Relaxed structures: F-43m TiCoSb(110) on Pnma LaLuO3(100)

2 cells of TiCoSb(110) on 1 of LaLuO3(100), with [001] along [001]; the film is strained by +0.4% and −1.1% in the plane and +0.2% along its normal. The learned potential PET-MAD placed the film on the substrate, for up to three pairs of terminations. DFT then relaxed up to 6 Å on each side of the interface, with the rest of the substrate held and the rest of the film rigid, and the same atoms of each slab alone.

The interface (22 Co, 14 La, 14 Lu, 42 O, 22 Sb and 22 Ti atoms), relaxed in r2SCAN+rVV10:
136
Lattice="5.7778 0 0 0 8.2952 0 0 0 56" pbc="T T F"
O 3.693 0.135 6.784
O 3.691 4.013 6.785
O 0.62 2.074 7.33
La 2.971 6.224 7.428
Lu 5.632 0.097 7.682
Lu 5.629 4.053 7.681
La 2.863 2.075 7.788
O 5.24 6.221 7.837
O 1.671 4.697 8.822
O 1.673 7.745 8.822
O 4.712 0.478 9.506
O 4.71 3.668 9.506
O 2.211 2.074 10.289
La 0.128 6.221 10.275
Lu 2.869 0.005 10.587
Lu 2.869 4.143 10.588
O 3.552 6.222 10.842
La 5.707 2.074 10.947
O 1.131 4.659 11.795
O 1.131 7.784 11.795
O 4.02 0.511 12.423
O 4.02 3.636 12.423
O 0.673 2.074 13.316
La 2.809 6.221 13.309
Lu 0 0 13.598
Lu 0 4.148 13.598
La 2.969 2.074 13.887
O 5.105 6.221 13.879
O 1.758 4.659 14.773
O 1.758 7.784 14.773
O 4.647 0.511 15.401
O 4.647 3.636 15.401
O 2.216 2.074 16.294
La 0.08 6.221 16.287
Lu 2.889 0 16.576
Lu 2.889 4.148 16.576
La 5.698 2.074 16.865
O 3.562 6.221 16.857
O 1.131 4.659 17.751
O 1.131 7.784 17.751
O 4.02 0.511 18.379
O 4.02 3.636 18.379
O 0.673 2.074 19.272
La 2.809 6.221 19.265
Lu 0 0 19.554
Lu 0 4.148 19.554
La 2.969 2.074 19.843
O 5.105 6.221 19.835
O 1.758 4.659 20.729
O 1.758 7.784 20.729
O 4.653 0.507 21.353
O 4.653 3.64 21.353
O 2.243 2.074 22.257
La 0.062 6.221 22.291
Lu 2.898 0.004 22.512
Lu 2.898 4.143 22.512
La 5.716 2.074 22.8
O 3.507 6.221 22.783
O 1.133 4.585 23.663
O 1.133 7.857 23.663
O 4 0.478 24.366
O 4 3.669 24.366
O 0.561 2.074 25.175
La 2.915 6.221 25.197
O 5.178 6.221 25.288
Lu 0.03 4.203 25.434
Lu 0.03 8.239 25.434
La 2.84 2.073 25.737
O 1.899 4.394 26.516
O 1.899 8.047 26.516
Sb 4.738 0.02 28.356
Sb 4.738 4.125 28.356
Ti 1.91 4.193 28.391
Ti 1.91 8.248 28.391
Co 3.213 2.073 28.536
Co 3.27 6.22 28.658
Co 0.28 0.011 30.514
Sb 1.671 2.073 30.479
Ti 4.586 2.073 30.476
Co 0.28 4.134 30.514
Sb 1.654 6.22 30.525
Ti 4.557 6.22 30.474
Ti 1.695 0.005 32.55
Co 3.137 2.073 32.548
Ti 1.695 4.14 32.55
Sb 4.58 4.148 32.554
Co 3.132 6.22 32.565
Sb 4.58 8.293 32.554
Sb 1.687 2.072 34.619
Ti 4.579 2.073 34.621
Co 0.245 4.147 34.621
Sb 1.687 6.22 34.619
Ti 4.579 6.221 34.621
Co 0.245 8.294 34.621
Ti 1.69 0 36.69
Co 3.134 2.073 36.69
Ti 1.69 4.147 36.69
Sb 4.576 4.146 36.688
Co 3.134 6.22 36.69
Sb 4.576 8.294 36.688
Sb 1.687 2.072 38.757
Ti 4.579 2.073 38.759
Co 0.245 4.147 38.759
Sb 1.687 6.22 38.757
Ti 4.579 6.221 38.759
Co 0.245 8.294 38.759
Ti 1.69 0 40.827
Co 3.134 2.073 40.828
Ti 1.69 4.147 40.827
Sb 4.576 4.146 40.826
Co 3.134 6.22 40.828
Sb 4.576 8.294 40.826
Sb 1.687 2.072 42.895
Ti 4.579 2.073 42.896
Co 0.245 4.147 42.896
Sb 1.687 6.22 42.895
Ti 4.579 6.221 42.896
Co 0.245 8.294 42.896
Ti 1.697 0 44.934
Co 3.144 2.072 44.923
Ti 1.697 4.148 44.934
Co 3.144 6.22 44.923
Sb 4.585 4.147 44.971
Sb 4.585 8.294 44.971
Co 0.299 0 47.011
Sb 1.692 2.074 46.964
Co 0.299 4.148 47.011
Sb 1.692 6.222 46.964
Ti 4.577 2.074 47.082
Ti 4.577 6.222 47.082
Ti 1.778 0.003 48.926
Co 3.22 2.074 48.901
Ti 1.778 4.15 48.926
Co 3.22 6.221 48.901
Sb 4.696 4.146 49.246
Sb 4.696 8.294 49.246

The strained slab of F-43m TiCoSb(110) alone (22 Co, 22 Sb and 22 Ti atoms), relaxed in r2SCAN+rVV10:
66
Lattice="5.7778 0 0 0 8.2952 0 0 0 34.56" pbc="T T F"
Sb 4.81 4.144 6.729
Sb 4.81 8.291 6.729
Co 3.269 2.07 7.127
Ti 1.881 4.144 7.11
Co 3.269 6.218 7.127
Ti 1.881 8.292 7.11
Ti 4.601 2.07 8.937
Ti 4.601 6.218 8.937
Co 0.358 4.144 8.988
Co 0.358 8.292 8.988
Sb 1.721 2.07 9.064
Sb 1.72 6.218 9.064
Co 3.195 2.07 11.091
Ti 1.764 4.144 11.09
Sb 4.649 4.144 11.054
Co 3.195 6.218 11.091
Ti 1.764 8.291 11.09
Sb 4.649 8.292 11.054
Sb 1.747 2.07 13.14
Ti 4.639 2.071 13.142
Co 0.305 4.144 13.142
Sb 1.747 6.217 13.14
Ti 4.639 6.218 13.142
Co 0.305 8.292 13.142
Co 3.194 2.07 15.211
Ti 1.75 4.144 15.211
Sb 4.636 4.143 15.209
Co 3.194 6.218 15.211
Ti 1.75 8.292 15.211
Sb 4.636 8.291 15.209
Sb 1.747 2.07 17.278
Ti 4.639 2.071 17.28
Co 0.305 4.144 17.28
Sb 1.747 6.217 17.278
Ti 4.639 6.218 17.28
Co 0.305 8.292 17.28
Co 3.194 2.07 19.349
Ti 1.75 4.144 19.348
Sb 4.636 4.143 19.347
Co 3.194 6.218 19.349
Ti 1.75 8.292 19.348
Sb 4.636 8.291 19.347
Sb 1.747 2.07 21.416
Ti 4.639 2.071 21.417
Co 0.305 4.144 21.417
Sb 1.747 6.217 21.416
Ti 4.639 6.218 21.417
Co 0.305 8.292 21.417
Co 3.204 2.07 23.444
Co 3.204 6.217 23.444
Ti 1.757 4.145 23.454
Sb 4.645 4.144 23.492
Ti 1.757 8.293 23.454
Sb 4.645 8.292 23.492
Sb 1.752 2.071 25.485
Co 0.359 4.145 25.532
Sb 1.752 6.219 25.485
Co 0.359 8.293 25.532
Ti 4.637 2.072 25.604
Ti 4.637 6.219 25.604
Ti 1.838 0 27.447
Co 3.28 2.071 27.422
Ti 1.838 4.148 27.447
Co 3.28 6.219 27.422
Sb 4.756 4.144 27.767
Sb 4.756 8.291 27.767
